Relaxed structures: V3Ir5

In V3Ir5, every Ir atom was replaced by Cu, Pt or Au. Each began in the structure of V3Ir5, and the atoms and the lattice relaxed within its symmetry.

V3Cu5 (Amm2), spin-polarized, unstable to distortion according to a learned potential, relaxed in PBEsol (doubtful):
{"group": "Amm2", "cell": {"a": 4.175, "b": 4.946, "c": 9.354}, "sites": [["Cu", "2b", 0.5, 0, 0.8344], ["Cu", "4d", 0, 0.2477, 0.2448], ["Cu", "4e", 0.5, 0.2478, 0.0945], ["V", "2a", 0, 0, 0.5016], ["V", "2a", 0, 0, 0.9903], ["V", "2b", 0.5, 0, 0.3451]]}

V3Pt5 (Amm2), relaxed in HSE06:
{"group": "Amm2", "cell": {"a": 4.395, "b": 5.389, "c": 9.564}, "sites": [["Pt", "2b", 0.5, 0, 0.8409], ["Pt", "4d", 0, 0.2444, 0.255], ["Pt", "4e", 0.5, 0.2483, 0.5836], ["V", "2a", 0, 0, 0.5032], ["V", "2a", 0, 0, 0.9975], ["V", "2b", 0.5, 0, 0.3314]]}

V3Au5 (Amm2), spin-polarized, relaxed in PBEsol (doubtful):
{"group": "Amm2", "cell": {"a": 4.551, "b": 5.565, "c": 9.941}, "sites": [["Au", "2b", 0.5, 0, 0.841], ["Au", "4d", 0, 0.244, 0.2523], ["Au", "4e", 0.5, 0.2475, 0.5837], ["V", "2a", 0, 0, 0.5029], ["V", "2a", 0, 0, 0.9981], ["V", "2b", 0.5, 0, 0.3359]]}

V3Au5 (Amm2), spin-polarized, relaxed in HSE06 (doubtful):
{"group": "Amm2", "cell": {"a": 4.748, "b": 5.875, "c": 9.908}, "sites": [["Au", "2b", 0.5, 0, 0.8354], ["Au", "4d", 0, 0.2445, 0.2589], ["Au", "4e", 0.5, 0.2443, 0.5788], ["V", "2a", 0, 0, 0.0047], ["V", "2a", 0, 0, 0.5093], ["V", "2b", 0.5, 0, 0.3253]]}

V3Au5 (Amm2), held on the lattice of V3Ir5, spin-polarized, relaxed in r2SCAN (doubtful):
{"group": "Amm2", "cell": {"a": 4.331, "b": 5.433, "c": 9.327}, "sites": [["Au", "2b", 0.5, 0, 0.8383], ["Au", "4d", 0, 0.2434, 0.2539], ["Au", "4e", 0.5, 0.248, 0.5827], ["V", "2a", 0, 0, 0.0002], ["V", "2a", 0, 0, 0.5036], ["V", "2b", 0.5, 0, 0.3347]]}

V3Au5 (Amm2), held on the lattice of V3Ir5, spin-polarized, relaxed in PBEsol (doubtful):
{"group": "Amm2", "cell": {"a": 4.312, "b": 5.409, "c": 9.284}, "sites": [["Au", "2b", 0.5, 0, 0.8384], ["Au", "4d", 0, 0.2421, 0.2534], ["Au", "4e", 0.5, 0.2483, 0.5825], ["V", "2a", 0, 0, 0.5035], ["V", "2a", 0, 0, 0.9996], ["V", "2b", 0.5, 0, 0.3369]]}
